Relaxed structures: P4/nmm CuMnAs(001) on P-4m2 Si3Ge(110) [diamond structure (100)]

2 cells of CuMnAs(001) on 1 of Si3Ge(110), with [1-10] along [1-10]; the film is strained by +2.9% and +2.4% in the plane and −2.9% along its normal. The learned potential PET-MAD placed the film on the substrate, for up to three pairs of terminations. DFT then relaxed up to 6 Å on each side of the interface, with the rest of the substrate held and the rest of the film rigid, and the same atoms of each slab alone.

The slab of P-4m2 Si3Ge(110) [diamond structure (100)] alone (9 Ge, 4 H and 27 Si atoms), relaxed in r2SCAN+rVV10:
40
Lattice="5.4703 0 0 0 5.496 0 0 0 38.4" pbc="T T F"
H 3.181 0.549 6.999
H 4.9 2.248 6.994
Si 4.038 1.404 7.866
H 0.775 4.768 8.245
H 1.963 3.562 8.38
Ge 5.4 0.074 9.228
Si 2.776 2.713 9.286
Si 1.348 1.402 10.6
Si 4.125 4.102 10.6
Si 0.007 2.755 11.98
Ge 2.729 5.493 11.964
Si 4.098 1.408 13.335
Si 1.374 4.09 13.345
Ge 0 0 14.708
Si 2.735 2.748 14.708
Si 1.368 1.401 16.076
Si 4.103 4.095 16.076
Ge 2.735 0 17.443
Si 0 2.748 17.443
Si 4.103 1.401 18.811
Si 1.368 4.095 18.811
Ge 0 0 20.178
Si 2.735 2.748 20.178
Si 1.368 1.401 21.546
Si 4.103 4.095 21.546
Ge 2.735 0 22.914
Si 0 2.748 22.914
Si 4.103 1.401 24.281
Si 1.368 4.095 24.281
Ge 0 0 25.649
Si 2.735 2.748 25.649
Si 1.361 1.401 27.015
Si 4.108 4.098 27.032
Ge 2.741 0.025 28.394
Si 0.023 2.755 28.393
Si 4.139 1.395 29.811
Si 1.354 4.108 29.811
Si 3.711 3.727 31.062
Si 2.169 2.173 31.238
Ge 5.418 5.434 31.374

The strained slab of P4/nmm CuMnAs(001) alone (8 As, 8 Cu and 8 Mn atoms), relaxed in r2SCAN+rVV10:
24
Lattice="5.4703 0 0 0 5.496 0 0 0 24" pbc="T T F"
Cu 2.728 2.716 6.839
Cu 5.463 2.716 6.839
Cu 2.728 5.464 6.839
Cu 5.463 5.463 6.839
As 4.096 1.342 8.257
As 1.361 4.09 8.257
Mn 1.36 1.342 8.678
Mn 4.095 4.09 8.678
Mn 4.091 1.347 10.761
Mn 1.356 4.095 10.761
As 1.356 1.347 11.181
As 4.091 4.096 11.181
Cu 2.723 2.722 12.803
Cu 5.458 2.722 12.803
Cu 2.723 5.47 12.803
Cu 5.458 5.47 12.803
As 4.09 1.348 14.41
As 1.355 4.096 14.41
Mn 1.355 1.348 14.871
Mn 4.09 4.096 14.871
Mn 4.09 1.348 16.822
Mn 1.355 4.096 16.822
As 1.355 1.348 17.282
As 4.09 4.096 17.282

The interface (8 As, 8 Cu, 9 Ge, 4 H, 8 Mn and 27 Si atoms), relaxed in r2SCAN+rVV10:
64
Lattice="5.4703 0 0 0 5.496 0 0 0 50.4" pbc="T T F"
H 3.181 0.549 6.721
H 4.9 2.248 6.715
Si 4.038 1.404 7.588
H 0.775 4.768 7.967
H 1.963 3.562 8.101
Ge 5.4 0.074 8.949
Si 2.776 2.713 9.007
Si 1.348 1.402 10.321
Si 4.125 4.102 10.322
Si 0.007 2.755 11.701
Ge 2.729 5.493 11.685
Si 4.098 1.408 13.056
Si 1.374 4.09 13.066
Ge 0 0 14.43
Si 2.735 2.748 14.43
Si 1.368 1.401 15.797
Si 4.103 4.095 15.797
Ge 2.735 0 17.165
Si 0 2.748 17.165
Si 4.103 1.401 18.532
Si 1.368 4.095 18.532
Ge 0 0 19.9
Si 2.735 2.748 19.9
Si 1.368 1.401 21.267
Si 4.103 4.095 21.267
Ge 2.735 0 22.635
Si 0 2.748 22.635
Si 4.103 1.401 24.003
Si 1.368 4.095 24.003
Ge 0 0 25.37
Si 2.735 2.748 25.37
Si 4.103 4.097 26.723
Si 1.369 1.4 26.759
Si 5.447 2.764 28.103
Ge 2.75 5.471 28.113
Si 4.102 1.402 29.488
Si 1.357 4.085 29.49
Ge 0.237 0.232 30.842
Si 2.586 2.596 30.835
Si 4.108 4.145 31.744
As 2.737 0.028 33.173
As 0.018 2.756 33.164
Mn 2.623 2.631 33.439
Mn 0.12 0.131 33.484
Mn 5.448 2.795 35.624
Mn 2.776 5.478 35.632
As 0.021 0.026 36.044
As 2.731 2.749 36.021
Cu 1.379 1.39 37.644
Cu 4.108 1.391 37.637
Cu 1.379 4.131 37.637
Cu 4.109 4.131 37.65
As 2.744 0.013 39.237
As 0.009 2.761 39.237
Mn 0.009 0.013 39.698
Mn 2.744 2.761 39.698
Mn 2.744 0.013 41.649
Mn 0.009 2.761 41.649
As 0.009 0.013 42.109
As 2.744 2.761 42.109
Cu 1.376 1.387 43.716
Cu 4.111 1.387 43.716
Cu 1.376 4.135 43.716
Cu 4.111 4.135 43.716

The strained slab of P4/nmm CuMnAs(001) alone (8 As, 8 Cu and 8 Mn atoms), relaxed in r2SCAN+rVV10:
24
Lattice="5.4703 0 0 0 5.496 0 0 0 24" pbc="T T F"
As 2.738 0.004 6.64
As 0.002 2.75 6.64
Mn 0.003 0.003 7.011
Mn 2.737 2.752 7.011
Mn 2.739 0.001 9.118
Mn 0.003 2.748 9.118
As 0.004 0 9.619
As 2.739 2.748 9.619
Cu 1.371 1.373 11.201
Cu 4.106 1.373 11.201
Cu 1.371 4.121 11.201
Cu 4.107 4.121 11.201
As 0.004 2.746 12.803
As 2.739 5.494 12.803
Mn 2.739 2.746 13.264
Mn 0.004 5.494 13.264
Mn 0.004 2.746 15.215
Mn 2.739 5.494 15.215
As 2.739 2.746 15.675
As 0.004 5.494 15.675
Cu 1.372 1.372 17.282
Cu 4.107 1.372 17.282
Cu 1.372 4.12 17.282
Cu 4.107 4.12 17.282
